Relaxed point defects in CuMg2InTe4 (I-4)

Each is one defect in a periodic cell, named by the atoms that it adds and removes. Nearby atoms may have rearranged, and its site needn't be the most stable one. Unless it was free, the lattice is the bulk crystal's, which may come from another functional.

One Te vacancy (Cu6In6Mg12Te23, charge +2), relaxed in r2SCAN+rVV10:
47
Lattice="3.167 -9.501 -6.3028 3.167 9.501 -6.3028 9.501 -3.167 6.3028" pbc="T T T"
In 6.282 -3.194 -9.524
Mg 9.879 -0.409 -9.058
In 5.932 3.535 -9.058
Te 4.609 -4.673 -7.797
Te 7.899 -1.717 -7.761
Te 4.597 1.563 -7.74
Mg 6.718 -5.974 -6.688
Cu 9.462 -3.179 -6.31
Cu 3.202 -3.115 -6.3
Mg 12.651 -0.011 -6.254
Cu 9.508 3.153 -6.264
Mg 6.368 0.015 -6.234
Mg 6.336 6.326 -6.207
Te 14.308 -4.618 -4.819
Te 4.678 -1.655 -4.816
Te 10.967 -1.672 -4.844
Te 8.028 1.676 -4.805
Te 4.674 4.617 -4.806
Te 8.015 -4.634 -4.726
In 9.567 -6.376 -3.165
Mg 12.586 -3.173 -3.196
In 3.155 0.035 -3.193
Mg 6.376 3.145 -3.153
Mg 6.303 -3.121 -3.143
In 9.514 0.001 -3.124
Te 11.144 -11.111 -1.516
Te 7.852 -7.81 -1.458
Te 11.189 -4.84 -1.481
Te 1.574 -1.555 -1.507
Te 7.835 -1.516 -1.481
Te 4.885 1.455 -1.492
Te 11.206 1.521 -1.49
Te 7.813 4.846 -1.486
Te 4.871 -4.82 -1.424
Cu 12.312 5.947 -0.451
Mg 9.512 -3.169 -0.031
Cu 6.41 0.007 0.003
Cu 12.668 0.002 -0.008
Mg 9.521 3.194 -0.038
Te 11.174 -7.785 1.431
Te 7.857 -4.835 1.447
Te 4.873 -1.474 1.449
Te 11.151 -1.487 1.446
Te 7.888 1.506 1.443
Mg 9.476 -6.299 3.135
In 6.347 -3.204 3.126
Mg 9.505 -0.016 3.101

One Mg vacancy (Cu6In6Mg11Te24, charge -2), relaxed in r2SCAN+rVV10:
47
Lattice="3.167 -9.501 -6.3028 3.167 9.501 -6.3028 9.501 -3.167 6.3028" pbc="T T T"
Cu 6.331 0.003 -12.573
In 6.458 -3.118 -9.386
Mg 9.419 -0.073 -9.372
In 6.248 3.115 -9.375
Te 4.669 -4.662 -7.794
Te 7.878 -1.541 -7.637
Te 4.815 1.544 -7.637
Cu 9.472 -3.103 -6.378
Cu 3.211 3.092 -6.38
Mg 6.328 -6.341 -6.313
Mg 12.65 0.009 -6.278
Mg 6.337 6.302 -6.31
Cu 3.235 -3.115 -6.232
Cu 9.425 3.13 -6.242
Te 4.794 -1.518 -4.975
Te 7.879 1.525 -4.979
Te 4.679 -7.996 -4.791
Te 14.333 -4.667 -4.775
Te 7.996 -4.641 -4.849
Te 11.023 -1.69 -4.791
Te 4.662 4.638 -4.833
Mg 6.249 -3.094 -3.255
Mg 6.407 3.088 -3.26
In 3.232 -0.096 -3.218
In 9.442 0.089 -3.231
Mg 12.671 3.159 -3.15
In 9.496 6.329 -3.152
In 9.484 -6.314 -3.148
Mg 12.747 -3.073 -3.069
Te 11.176 -11.148 -1.478
Te 7.809 -7.837 -1.475
Te 4.861 -4.806 -1.523
Te 11.198 -4.831 -1.482
Te 1.493 -1.505 -1.476
Te 7.821 -1.513 -1.52
Te 4.837 1.517 -1.516
Te 11.175 1.496 -1.484
Te 7.807 4.805 -1.503
Mg 9.504 -3.157 -0.027
Cu 6.325 -0.004 -0.025
Mg 9.523 3.183 0.002
Te 11.181 -7.819 1.483
Te 7.836 -4.848 1.466
Te 4.803 -1.48 1.495
Te 11.161 -1.508 1.486
Te 7.839 1.495 1.474
Mg 9.523 0.007 3.143

One Mg vacancy (Cu6In6Mg11Te24, charge -1, atomic moments summing to 0.7 μB), relaxed in r2SCAN+rVV10:
47
Lattice="3.167 -9.501 -6.3028 3.167 9.501 -6.3028 9.501 -3.167 6.3028" pbc="T T T"
Cu 6.335 0.005 -12.582
In 6.433 -3.127 -9.39
Mg 9.436 -0.048 -9.383
In 6.28 3.128 -9.386
Te 4.661 -4.658 -7.793
Te 4.787 1.57 -7.656
Te 7.903 -1.556 -7.649
Cu 9.487 -3.115 -6.355
Cu 3.192 3.103 -6.351
Mg 6.332 -6.34 -6.313
Mg 12.659 0.009 -6.277
Mg 6.34 6.312 -6.307
Cu 3.239 -3.116 -6.221
Cu 9.418 3.129 -6.245
Te 4.797 -1.505 -4.992
Te 7.881 1.519 -4.99
Te 4.677 -7.998 -4.798
Te 14.342 -4.663 -4.785
Te 7.997 -4.644 -4.842
Te 11.019 -1.684 -4.787
Te 4.668 4.645 -4.829
Mg 6.248 -3.087 -3.26
Mg 6.406 3.079 -3.26
In 3.237 -0.102 -3.212
In 9.427 0.083 -3.221
In 9.491 -6.328 -3.147
Mg 12.735 -3.111 -3.075
Te 11.18 -11.149 -1.478
Te 7.81 -7.829 -1.469
Te 4.868 -4.799 -1.52
Te 11.194 -4.843 -1.472
Te 1.497 -1.501 -1.477
Te 7.815 -1.515 -1.519
Te 4.838 1.515 -1.521
Te 11.184 1.488 -1.493
Te 7.802 4.813 -1.511
Mg 9.491 -3.165 -0.015
Cu 6.316 -0.006 -0.032
Mg 9.519 3.18 0.015
Te 11.185 -7.817 1.488
Te 7.823 -4.855 1.472
Te 4.806 -1.475 1.494
Te 11.161 -1.517 1.489
Te 7.833 1.487 1.465
In 6.333 -3.16 3.148
Mg 9.517 0.009 3.143
Mg 9.51 -6.331 3.153

One In vacancy (Cu6In5Mg12Te24, charge -3), relaxed in r2SCAN+rVV10:
47
Lattice="3.167 -9.501 -6.3028 3.167 9.501 -6.3028 9.501 -3.167 6.3028" pbc="T T T"
In 6.354 -3.182 -9.447
Te 4.774 1.79 -7.913
Te 8.005 -1.622 -7.78
Te 4.661 -4.656 -7.747
Mg 6.2 0.08 -6.397
Cu 3.203 3.059 -6.355
Cu 9.49 -3.15 -6.299
Cu 3.284 -9.471 -6.238
Mg 6.242 -6.454 -6.213
Te 8.002 1.671 -4.87
Te 4.672 4.661 -4.866
Te 7.964 -4.659 -4.842
Te 14.33 -4.65 -4.808
Te 4.692 -1.691 -4.828
Te 11.033 -1.656 -4.839
Te 4.55 -7.885 -4.692
Mg 6.231 -9.419 -3.265
In 9.494 0.005 -3.167
Mg 6.338 3.167 -3.21
In 9.465 -6.31 -3.133
Mg 6.235 -3.278 -3.06
Mg 12.753 -3.047 -3.071
In 3.171 -0.052 -3.14
Te 4.715 -4.975 -1.631
Te 7.803 -7.856 -1.495
Te 11.188 -4.79 -1.513
Te 1.497 -1.549 -1.468
Te 7.822 -1.535 -1.491
Te 4.851 1.528 -1.497
Te 11.183 1.507 -1.485
Te 7.825 4.826 -1.496
Te 11.174 -11.162 -1.413
Cu 6.299 -6.226 -0.069
Mg 3.296 -3.264 -0.118
Mg 9.505 -3.182 0.017
Cu 6.331 -0.009 0
Mg 9.523 3.173 0.001
Mg 9.568 -9.352 0.082
Cu 12.551 -6.356 0.064
Te 7.857 -4.858 1.511
Te 4.801 -1.498 1.483
Te 11.144 -1.493 1.523
Te 7.848 1.497 1.498
Te 11.284 -7.948 1.604
Mg 9.618 -6.422 3.057
In 6.368 -3.129 3.152
Mg 9.495 -0.004 3.214

One In vacancy (Cu6In5Mg12Te24, charge -2, atomic moments summing to 0.7 μB), relaxed in r2SCAN+rVV10:
47
Lattice="3.167 -9.501 -6.3028 3.167 9.501 -6.3028 9.501 -3.167 6.3028" pbc="T T T"
In 6.366 -3.173 -9.461
Te 4.781 1.814 -7.946
Te 4.67 -4.65 -7.769
Te 7.994 -1.622 -7.771
Mg 6.197 0.099 -6.4
Cu 3.211 3.053 -6.361
Cu 9.487 -3.151 -6.302
Cu 3.269 -9.481 -6.249
Mg 6.247 -6.417 -6.221
Te 7.992 1.673 -4.864
Te 4.674 4.656 -4.869
Te 7.971 -4.654 -4.834
Te 14.326 -4.653 -4.81
Te 4.693 -1.673 -4.826
Te 11.025 -1.675 -4.828
Te 4.53 -7.89 -4.723
Mg 6.22 -9.412 -3.222
In 9.49 0.001 -3.169
Mg 6.327 3.165 -3.196
In 9.473 -6.315 -3.141
Mg 6.246 -3.261 -3.065
Mg 12.755 -3.062 -3.064
In 3.174 -0.033 -3.137
Te 4.716 -4.975 -1.647
Te 7.81 -7.842 -1.477
Te 11.189 -4.809 -1.494
Te 7.825 -1.531 -1.486
Te 4.842 1.527 -1.478
Te 11.183 1.493 -1.481
Te 7.818 4.823 -1.491
Te 11.179 -11.176 -1.446
Te 1.516 -1.544 -1.45
Cu 6.291 -6.232 -0.066
Mg 3.31 -3.269 -0.087
Mg 9.506 -3.179 0.023
Cu 6.329 -0.014 0.001
Mg 9.517 3.169 0.001
Mg 9.564 -9.414 0.073
Cu 12.583 -6.354 0.055
Te 7.855 -4.87 1.504
Te 4.794 -1.478 1.498
Te 11.153 -1.491 1.513
Te 7.843 1.494 1.493
Te 11.287 -7.926 1.567
Mg 9.61 -6.419 3.107
In 6.346 -3.145 3.149
Mg 9.499 0.002 3.195

One interstitial Te atom (Cu6In6Mg12Te25, charge -2), loosely relaxed in r2SCAN+rVV10:
49
Lattice="3.167 -9.501 -6.3028 3.167 9.501 -6.3028 9.501 -3.167 6.3028" pbc="T T T"
In 6.302 -3.129 -9.433
Te 8.076 -1.547 -7.891
Te 4.661 1.701 -7.839
Te 4.821 -4.546 -7.542
Mg 6.383 0.059 -6.364
Cu 9.494 -3.043 -6.293
Cu 9.482 3.118 -6.298
Mg 6.334 6.356 -6.273
Cu 3.205 9.441 -6.272
Mg 6.617 -5.999 -5.965
Te 4.734 -1.713 -4.971
Te 4.761 -7.926 -4.913
Te 14.277 -4.709 -4.877
Te 11.1 -1.533 -4.902
Te 4.642 4.682 -4.831
Te 7.888 1.748 -4.747
Te 8.011 -4.113 -4.448
In 2.825 -0.335 -3.611
In 9.701 -6.415 -3.439
Mg 6.44 -9.397 -3.238
In 3.187 -6.34 -3.228
Mg 12.681 -3.129 -3.233
In 9.473 0.004 -3.191
Mg 12.554 3.077 -3.177
Mg 6.121 -2.948 -2.971
Mg 6.099 3.119 -2.947
Te 3.761 1.748 -2.131
Te 7.91 -7.746 -1.561
Te 11.14 -4.785 -1.618
Te 11.355 -11.179 -1.497
Te 4.793 -4.844 -1.453
Te 1.421 -1.638 -1.54
Te 7.819 4.872 -1.457
Te 7.658 -1.259 -1.443
Te 11.049 1.535 -1.449
Mg 9.206 -3.267 -0.352
Mg 9.625 -9.434 -0.17
Cu 12.576 -6.237 -0.097
Cu 12.618 0.014 -0.041
Te 5.955 2.312 0.226
Mg 9.193 2.974 0.184
Cu 6.919 0 0.636
Te 11.008 -1.732 1.03
Te 11.164 -7.769 1.449
Te 7.81 -4.849 1.461
Te 4.929 -1.471 1.456
Te 8.666 1.107 2.149
In 6.373 -3.142 3.216
Mg 10.526 -0.444 3.486

One interstitial Te atom (Cu6In6Mg12Te25, charge -1, atomic moments summing to 0.6 μB), relaxed in r2SCAN+rVV10:
49
Lattice="3.167 -9.501 -6.3028 3.167 9.501 -6.3028 9.501 -3.167 6.3028" pbc="T T T"
Cu 6.373 -0.014 -12.569
In 6.361 -3.139 -9.438
Te 8.087 -1.557 -7.868
Te 4.676 1.678 -7.803
Te 4.724 -4.508 -7.623
Cu 9.528 -3.038 -6.316
Mg 6.397 0.045 -6.341
Cu 9.502 3.131 -6.286
Cu 3.188 3.186 -6.305
Mg 6.447 -6.039 -6.024
Te 4.722 -1.712 -4.953
Te 4.739 -7.951 -4.871
Te 11.1 -1.569 -4.875
Te 4.713 4.72 -4.851
Te 14.338 -4.658 -4.818
Te 7.936 1.727 -4.748
Te 7.974 -4.199 -4.617
In 9.526 -6.379 -3.48
In 2.889 -0.308 -3.51
Mg 6.446 -9.423 -3.226
In 3.179 -6.339 -3.193
Mg 12.668 -3.143 -3.174
In 9.516 0.009 -3.178
Mg 12.64 3.102 -3.161
Mg 6.172 -3.009 -3.01
Mg 6.234 3.162 -2.997
In 9.548 6.276 -3.033
Te 3.792 1.972 -2.258
Te 11.071 -4.793 -1.626
Te 11.28 -11.165 -1.455
Te 7.878 -7.757 -1.548
Te 4.824 -4.847 -1.455
Te 1.452 -1.582 -1.485
Te 7.737 -1.357 -1.48
Te 11.158 1.507 -1.469
Te 7.842 4.812 -1.38
Mg 9.286 -3.25 -0.216
Mg 9.573 -9.413 -0.113
Cu 12.538 -6.198 -0.102
Mg 3.223 -3.124 0.011
Te 5.712 2.05 0.057
Mg 9.463 3.057 0.125
Cu 6.865 -0.131 0.545
Te 11.048 -1.64 1.163
Te 11.191 -7.777 1.453
Te 7.831 -4.873 1.503
Te 4.951 -1.549 1.538
Te 8.476 1.254 1.965
Mg 10.195 -0.334 3.472

One interstitial In atom (Cu6In7Mg12Te24, charge +1), relaxed in r2SCAN+rVV10:
49
Lattice="3.167 -9.501 -6.3028 3.167 9.501 -6.3028 9.501 -3.167 6.3028" pbc="T T T"
In 6.429 -3.059 -9.324
Te 4.633 -4.685 -7.762
Te 4.683 1.609 -7.829
Te 8.083 -1.567 -7.715
Cu 3.227 3.096 -6.368
Mg 6.315 -6.332 -6.285
Cu 9.49 -3.163 -6.28
Mg 6.315 0.013 -6.266
Mg 12.624 0.003 -6.291
Cu 9.492 3.164 -6.311
Te 4.665 -8.02 -4.84
Te 14.345 -4.652 -4.839
Te 7.967 -4.643 -4.833
Te 4.685 -1.713 -4.834
Te 11.018 -1.715 -4.821
Te 7.998 1.676 -4.831
Te 4.744 4.656 -4.815
Mg 6.353 -9.475 -3.191
In 3.178 -6.338 -3.171
Mg 12.652 -3.209 -3.16
In 9.453 -0.072 -3.209
Mg 6.326 3.083 -3.151
In 9.439 -6.316 -3.144
Mg 6.33 -3.181 -3.148
In 3.217 -0.081 -3.113
Te 11.19 1.509 -1.649
Te 7.728 4.862 -1.552
Te 7.801 -7.849 -1.476
Te 11.166 -4.85 -1.494
Te 4.842 -4.844 -1.491
Te 1.469 -1.525 -1.483
Te 7.796 -1.496 -1.478
Te 4.81 1.51 -1.47
Te 11.086 -11.229 -1.434
Mg 3.184 -3.163 -0.055
Mg 9.458 -3.205 -0.072
Mg 9.406 3.249 -0.137
Cu 12.653 -6.338 0.002
Cu 0.007 -0.003 -0.007
Cu 6.305 0.008 -0.01
Te 11.171 -7.852 1.445
Te 4.806 -1.492 1.449
Te 7.82 -4.84 1.452
Te 11.148 -1.63 1.494
Te 7.754 1.523 1.468
In 11.095 1.459 1.459
Mg 9.553 -6.289 3.052
In 6.294 -3.178 3.102
Mg 9.348 -0.098 3.221

Te in place of one Cu atom (Cu5In6Mg12Te25, charge +1), loosely relaxed in r2SCAN+rVV10:
48
Lattice="3.167 -9.501 -6.3028 3.167 9.501 -6.3028 9.501 -3.167 6.3028" pbc="T T T"
In 6.475 -3.317 -9.378
Mg 9.62 -0.11 -9.377
Te 4.684 -4.733 -7.75
Te 8.04 -1.687 -7.764
Te 4.698 1.668 -7.78
Mg 6.439 -6.372 -6.395
Cu 3.2 -3.162 -6.331
Cu 9.487 -3.216 -6.274
Mg 6.377 0.014 -6.322
Cu 3.178 3.168 -6.323
Mg 12.591 0.058 -6.214
Te 15.084 -2.639 -5.7
Te 4.772 -1.723 -4.902
Te 4.722 4.649 -4.893
Te 8.025 -4.734 -4.816
Te 10.983 -1.701 -4.827
Te 8.027 1.678 -4.849
Te 4.854 -7.843 -4.588
Te 13.969 -5.051 -4.494
In 9.395 6.218 -3.298
Mg 6.389 -3.183 -3.188
In 3.26 -0.094 -3.224
In 9.504 -0.001 -3.165
Mg 6.354 3.149 -3.209
In 9.559 -6.37 -3.131
Mg 12.585 -3.097 -3.06
In 3.152 -6.183 -3.035
Te 10.892 -10.861 -1.813
Te 1.52 -1.437 -1.568
Te 4.897 1.47 -1.553
Te 11.247 1.495 -1.553
Te 7.805 -7.806 -1.474
Te 7.841 -1.512 -1.502
Te 7.801 4.819 -1.497
Te 11.144 -4.828 -1.417
Te 4.892 -4.735 -1.432
Mg 9.431 3.022 -0.176
Mg 3.112 -3.097 -0.106
Cu 6.33 -6.305 -0.007
Mg 9.477 -3.15 0.012
Cu 6.344 -0.021 -0.034
Te 11.207 -7.82 1.441
Te 11.247 -1.554 1.429
Te 4.798 -1.497 1.404
Te 7.873 -4.878 1.464
Te 7.846 1.435 1.459
Mg 9.681 0.038 3.011
Mg 9.598 -6.304 3.127

Te in place of one Mg atom (Cu6In6Mg11Te25, charge +2), relaxed in r2SCAN+rVV10:
48
Lattice="3.167 -9.501 -6.3028 3.167 9.501 -6.3028 9.501 -3.167 6.3028" pbc="T T T"
In 6.285 -3.216 -9.467
Te 4.657 -4.713 -7.774
Te 8.2 -1.84 -7.819
Te 4.491 1.865 -7.832
Mg 6.335 -6.372 -6.3
Cu 15.824 -3.167 -6.302
Te 6.333 -0.017 -6.338
Cu 9.606 -3.261 -6.24
Te 4.66 -8.036 -4.809
Te 8.002 -4.698 -4.835
Te 14.347 -4.647 -4.802
Te 4.518 -1.825 -4.771
Te 11.048 -1.668 -4.831
Te 8.131 1.808 -4.795
Te 4.672 4.67 -4.835
Mg 6.384 -9.455 -3.174
In 9.518 -6.358 -3.167
In 3.232 -6.286 -3.185
Mg 6.403 -3.208 -3.152
Mg 12.645 -3.209 -3.162
In 9.543 -0.066 -3.117
In 3.099 0.055 -3.116
Mg 6.268 3.188 -3.137
Te 11.183 -11.167 -1.471
Te 7.848 -7.838 -1.476
Te 4.844 -4.784 -1.477
Te 11.148 -4.82 -1.488
Te 1.478 -1.5 -1.465
Te 7.794 -1.491 -1.49
Te 4.851 1.487 -1.491
Te 11.154 1.541 -1.499
Te 7.847 4.79 -1.512
Cu 12.603 -6.386 -0.068
Cu 6.394 -6.269 -0.059
Mg 9.533 -9.491 -0.02
Mg 9.46 -3.178 -0.021
Mg 3.163 -3.136 0.004
Cu 6.324 0.001 0.011
Mg 9.497 3.17 0.042
Cu 12.561 0.081 0.066
Te 11.157 -7.805 1.499
Te 7.831 -4.842 1.506
Te 4.828 -1.49 1.484
Te 11.11 -1.498 1.469
Te 7.839 1.476 1.469
Mg 9.507 -6.31 3.161
In 6.336 -3.141 3.16
Mg 9.471 -0.005 3.151

Cu in place of one Te atom (Cu7In6Mg12Te23, charge -3), relaxed in r2SCAN+rVV10:
48
Lattice="3.167 -9.501 -6.3028 3.167 9.501 -6.3028 9.501 -3.167 6.3028" pbc="T T T"
In 6.318 2.744 -9.61
In 6.422 -3.194 -9.263
Te 8.119 -1.423 -7.936
Te 4.804 -4.757 -7.608
Te 4.503 1.652 -7.572
Cu 9.502 -3.087 -6.4
Mg 6.324 -0.014 -6.322
Cu 3.3 9.035 -6.293
Mg 6.375 -6.74 -6.115
Cu 4.249 -7.825 -5.291
Te 7.999 -4.68 -4.911
Te 8.038 1.66 -4.858
Te 4.714 -1.729 -4.818
Te 11.044 -1.651 -4.833
Te 4.66 4.674 -4.785
Te 14.359 -4.737 -4.684
Mg 6.002 -9.014 -3.81
In 9.483 -6.337 -3.174
Mg 6.499 3.305 -3.185
Mg 6.319 -3.299 -3.129
Mg 12.701 -3.105 -3.099
In 3.248 0.01 -3.145
In 9.493 -0.017 -3.128
Te 7.784 -7.958 -1.658
Te 4.777 -4.961 -1.572
Te 1.548 -1.66 -1.646
Te 5.002 1.561 -1.61
Te 11.213 -4.865 -1.509
Te 7.838 -1.583 -1.477
Te 7.942 4.946 -1.509
Te 11.125 1.55 -1.44
Te 11.826 -10.914 -0.723
Cu 6.405 -6.385 -0.123
Mg 3.196 -3.275 -0.097
Mg 9.576 -9.412 0.026
Cu 12.643 -6.408 0.036
Mg 9.473 -3.304 0.044
Cu 6.297 -0.045 -0.022
Mg 9.412 3.202 0.032
Cu 12.518 0.042 0.15
Te 4.525 -1.376 1.286
Te 7.652 -4.757 1.465
Te 7.867 1.394 1.548
Te 11.072 -7.732 1.604
Te 11.057 -1.542 1.576
Mg 9.296 -6.255 3.025
In 6.54 -2.465 3.251
Mg 9.525 -0.042 3.355

Cu in place of one Te atom (Cu7In6Mg12Te23, charge -2, atomic moments summing to 0.5 μB), relaxed in r2SCAN+rVV10:
48
Lattice="3.167 -9.501 -6.3028 3.167 9.501 -6.3028 9.501 -3.167 6.3028" pbc="T T T"
In 6.435 -3.205 -9.295
Te 8.105 -1.461 -7.903
Te 4.615 1.687 -7.712
Te 4.784 -4.728 -7.631
Cu 9.481 -3.13 -6.377
Cu 3.215 8.986 -6.356
Cu 3.15 -3.227 -6.265
Mg 6.326 -0.001 -6.327
Mg 6.293 -6.671 -6.126
Cu 4.158 -7.913 -5.296
Te 7.967 -4.712 -4.88
Te 4.71 -1.705 -4.826
Te 11.012 -1.672 -4.837
Te 8.021 1.667 -4.844
Te 4.674 4.667 -4.806
Te 14.341 -4.755 -4.686
Mg 5.928 -9.024 -3.626
In 3.334 -6.619 -3.276
In 9.492 -6.347 -3.155
In 3.236 0.017 -3.158
Mg 6.456 3.277 -3.162
Mg 6.334 -3.245 -3.131
Mg 12.685 -3.113 -3.115
In 9.489 -0.01 -3.131
Te 1.559 -1.67 -1.655
Te 7.784 -7.937 -1.606
Te 4.932 1.569 -1.563
Te 4.818 -4.883 -1.505
Te 11.211 -4.855 -1.496
Te 7.828 -1.554 -1.46
Te 11.145 1.538 -1.458
Te 7.912 4.911 -1.49
Te 11.794 -10.99 -0.868
Cu 6.397 -6.373 -0.075
Mg 9.577 -9.475 0.011
Mg 9.476 -3.278 0.04
Mg 3.196 -3.202 -0.025
Cu 6.289 -0.019 -0.02
Mg 9.42 3.173 0.022
Cu 12.605 0.02 0.055
Te 4.496 -1.255 1.352
Te 7.7 -4.764 1.491
Te 11.121 -1.525 1.508
Te 11.143 -7.815 1.579
Te 7.865 1.396 1.553
Mg 9.353 -6.312 3.019
In 6.469 -2.553 3.267
Mg 9.59 -0.021 3.288

Cu in place of one Mg atom (Cu7In6Mg11Te24, charge -1), relaxed in r2SCAN+rVV10:
48
Lattice="3.167 -9.501 -6.3028 3.167 9.501 -6.3028 9.501 -3.167 6.3028" pbc="T T T"
Cu 6.336 -0.004 -12.598
In 6.394 -3.12 -9.4
Mg 9.448 -0.029 -9.404
In 6.292 3.119 -9.393
Te 4.66 -4.664 -7.785
Te 7.914 -1.552 -7.666
Te 4.76 1.557 -7.668
Mg 6.327 -6.337 -6.308
Cu 3.209 -3.126 -6.262
Cu 9.468 -3.123 -6.334
Cu 6.334 -0.002 -6.307
Mg 12.668 0.007 -6.281
Cu 3.198 3.12 -6.337
Cu 9.44 3.125 -6.277
Mg 6.334 6.319 -6.307
Te 4.783 -1.574 -4.938
Te 7.884 1.569 -4.934
Te 4.676 -8.006 -4.81
Te 7.994 -4.654 -4.833
Te 14.327 -4.663 -4.804
Te 11.019 -1.686 -4.802
Te 4.658 4.661 -4.824
Mg 6.298 -3.125 -3.209
In 3.223 -0.049 -3.205
In 9.451 0.041 -3.205
Mg 6.357 3.125 -3.216
Mg 12.669 3.161 -3.151
In 9.494 -6.327 -3.145
Mg 12.714 -3.13 -3.104
In 9.492 6.33 -3.148
Te 11.177 -11.154 -1.482
Te 7.819 -7.845 -1.471
Te 4.854 -4.812 -1.503
Te 11.185 -4.827 -1.474
Te 1.504 -1.504 -1.492
Te 7.817 -1.513 -1.494
Te 4.84 1.515 -1.497
Te 11.176 1.488 -1.491
Te 7.798 4.819 -1.494
Mg 9.487 -3.174 -0.005
Cu 6.323 -0.002 -0.005
Mg 9.509 3.172 -0.009
Te 11.187 -7.822 1.496
Te 7.817 -4.865 1.477
Te 4.803 -1.482 1.497
Te 11.156 -1.507 1.48
Te 7.84 1.493 1.477
Mg 9.515 0.004 3.145

Cu in place of one In atom (Cu7In5Mg12Te24, charge -2), relaxed in r2SCAN+rVV10:
48
Lattice="3.167 -9.501 -6.3028 3.167 9.501 -6.3028 9.501 -3.167 6.3028" pbc="T T T"
In 6.344 -3.173 -9.448
Cu 6.337 3.152 -9.449
Te 4.77 1.768 -7.903
Te 4.658 -4.666 -7.758
Te 8.014 -1.633 -7.782
Mg 6.253 0.062 -6.381
Cu 3.208 3.11 -6.356
Cu 9.494 -3.16 -6.3
Cu 3.228 -9.455 -6.25
Mg 6.261 -6.405 -6.225
Te 7.994 1.668 -4.852
Te 7.974 -4.659 -4.828
Te 14.328 -4.646 -4.814
Te 4.689 -1.678 -4.832
Te 11.025 -1.667 -4.83
Te 4.671 4.657 -4.849
Te 4.567 -7.897 -4.703
Mg 6.261 -9.435 -3.227
In 9.492 -0.001 -3.157
Mg 6.334 3.162 -3.185
In 9.481 -6.321 -3.127
Mg 6.253 -3.249 -3.092
Mg 12.731 -3.082 -3.095
In 3.167 -0.033 -3.143
Te 4.728 -4.947 -1.606
Te 7.818 -7.859 -1.479
Te 11.196 -4.811 -1.487
Te 1.485 -1.521 -1.466
Te 7.815 -1.534 -1.483
Te 4.838 1.527 -1.479
Te 11.183 1.51 -1.488
Te 7.825 4.824 -1.489
Te 11.172 -11.159 -1.447
Cu 6.295 -6.282 -0.056
Mg 3.233 -3.244 -0.096
Mg 9.501 -3.184 0.011
Cu 6.325 -0.008 0.003
Mg 9.517 3.169 0.002
Mg 9.562 -9.411 0.07
Cu 12.601 -6.366 0.065
Te 7.839 -4.864 1.487
Te 4.794 -1.503 1.471
Te 11.16 -1.491 1.49
Te 7.844 1.493 1.491
Te 11.272 -7.944 1.605
Mg 9.589 -6.394 3.083
In 6.353 -3.145 3.142
Mg 9.504 -0.007 3.182

Cu in place of one In atom (Cu7In5Mg12Te24, charge -1, atomic moments summing to 0.8 μB), relaxed in r2SCAN+rVV10:
48
Lattice="3.167 -9.501 -6.3028 3.167 9.501 -6.3028 9.501 -3.167 6.3028" pbc="T T T"
In 6.351 -3.166 -9.458
Cu 6.328 3.159 -9.434
Te 4.763 1.764 -7.909
Te 4.66 -4.656 -7.778
Te 8.003 -1.633 -7.776
Mg 6.255 0.06 -6.355
Cu 3.209 3.111 -6.352
Cu 3.218 -9.463 -6.256
Cu 9.492 -3.16 -6.306
Mg 6.26 -6.375 -6.235
Te 7.981 -4.655 -4.83
Te 14.326 -4.652 -4.819
Te 4.679 -1.675 -4.826
Te 11.016 -1.677 -4.83
Te 7.988 1.673 -4.843
Te 4.676 4.655 -4.848
Te 4.53 -7.886 -4.722
Mg 6.248 -9.428 -3.194
In 9.49 -0.009 -3.16
Mg 6.323 3.162 -3.168
In 9.492 -6.322 -3.144
Mg 6.273 -3.232 -3.107
Mg 12.72 -3.102 -3.103
In 3.174 -0.017 -3.138
Te 4.737 -4.938 -1.61
Te 11.182 -11.167 -1.471
Te 7.824 -7.845 -1.473
Te 11.194 -4.823 -1.482
Te 1.496 -1.514 -1.456
Te 7.816 -1.529 -1.481
Te 4.828 1.526 -1.46
Te 11.192 1.497 -1.498
Te 7.822 4.822 -1.485
Cu 6.291 -6.288 -0.052
Mg 3.239 -3.234 -0.061
Mg 9.503 -3.182 0.014
Cu 6.323 -0.011 0.001
Mg 9.517 3.162 -0.002
Mg 9.559 -9.448 0.061
Cu 12.611 -6.37 0.052
Te 7.843 -4.873 1.485
Te 4.792 -1.483 1.486
Te 11.172 -1.494 1.482
Te 7.841 1.49 1.481
Te 11.304 -7.95 1.579
Mg 9.595 -6.395 3.109
In 6.338 -3.156 3.145
Mg 9.508 0 3.163

Mg in place of one Te atom (Cu6In6Mg13Te23, charge +4), relaxed in r2SCAN+rVV10:
48
Lattice="3.167 -9.501 -6.3028 3.167 9.501 -6.3028 9.501 -3.167 6.3028" pbc="T T T"
In 6.2 -3.47 -9.56
Mg 6.385 0.042 -9.471
In 6.002 3.78 -9.049
Mg 10.332 -1.041 -8.43
Te 4.649 1.597 -7.911
Te 4.549 -4.767 -7.756
Te 7.695 -1.699 -7.806
Mg 6.693 -6.021 -6.607
Cu 3.24 -3.05 -6.38
Cu 9.564 -3.054 -6.38
Mg 6.28 0.077 -6.041
Te 10.969 -1.476 -4.952
Te 4.743 4.626 -4.9
Te 14.285 -4.673 -4.817
Te 8.09 -4.535 -4.813
Te 4.641 -1.666 -4.772
Te 8.024 1.758 -4.811
Mg 12.385 -3.165 -3.313
In 9.526 -6.388 -3.229
Mg 6.357 -3.103 -3.161
In 3.153 0.064 -3.152
In 9.436 0.047 -3.121
Mg 6.331 3.16 -3.141
Te 7.783 -7.873 -1.591
Te 7.818 4.966 -1.609
Te 11.122 -11.117 -1.521
Te 11.167 -4.848 -1.545
Te 1.582 -1.517 -1.454
Te 7.818 -1.486 -1.457
Te 4.898 1.468 -1.468
Te 11.212 1.548 -1.544
Te 4.96 -4.772 -1.368
Cu 12.313 5.983 -0.414
Mg 9.416 3.179 -0.202
Mg 9.55 -3.143 -0.086
Mg 9.568 -9.325 -0.012
Cu 6.417 -6.407 -0.009
Cu 12.626 0.074 -0.009
Mg 3.267 -3.068 0.124
Cu 6.404 0.028 0.056
Te 11.218 -7.662 1.414
Te 7.937 -4.873 1.359
Te 11.205 -1.492 1.406
Te 7.932 1.535 1.424
Te 4.847 -1.361 1.574
In 6.453 -3.197 2.955
Mg 9.497 -0.071 3.051
Mg 9.51 -6.233 3.151
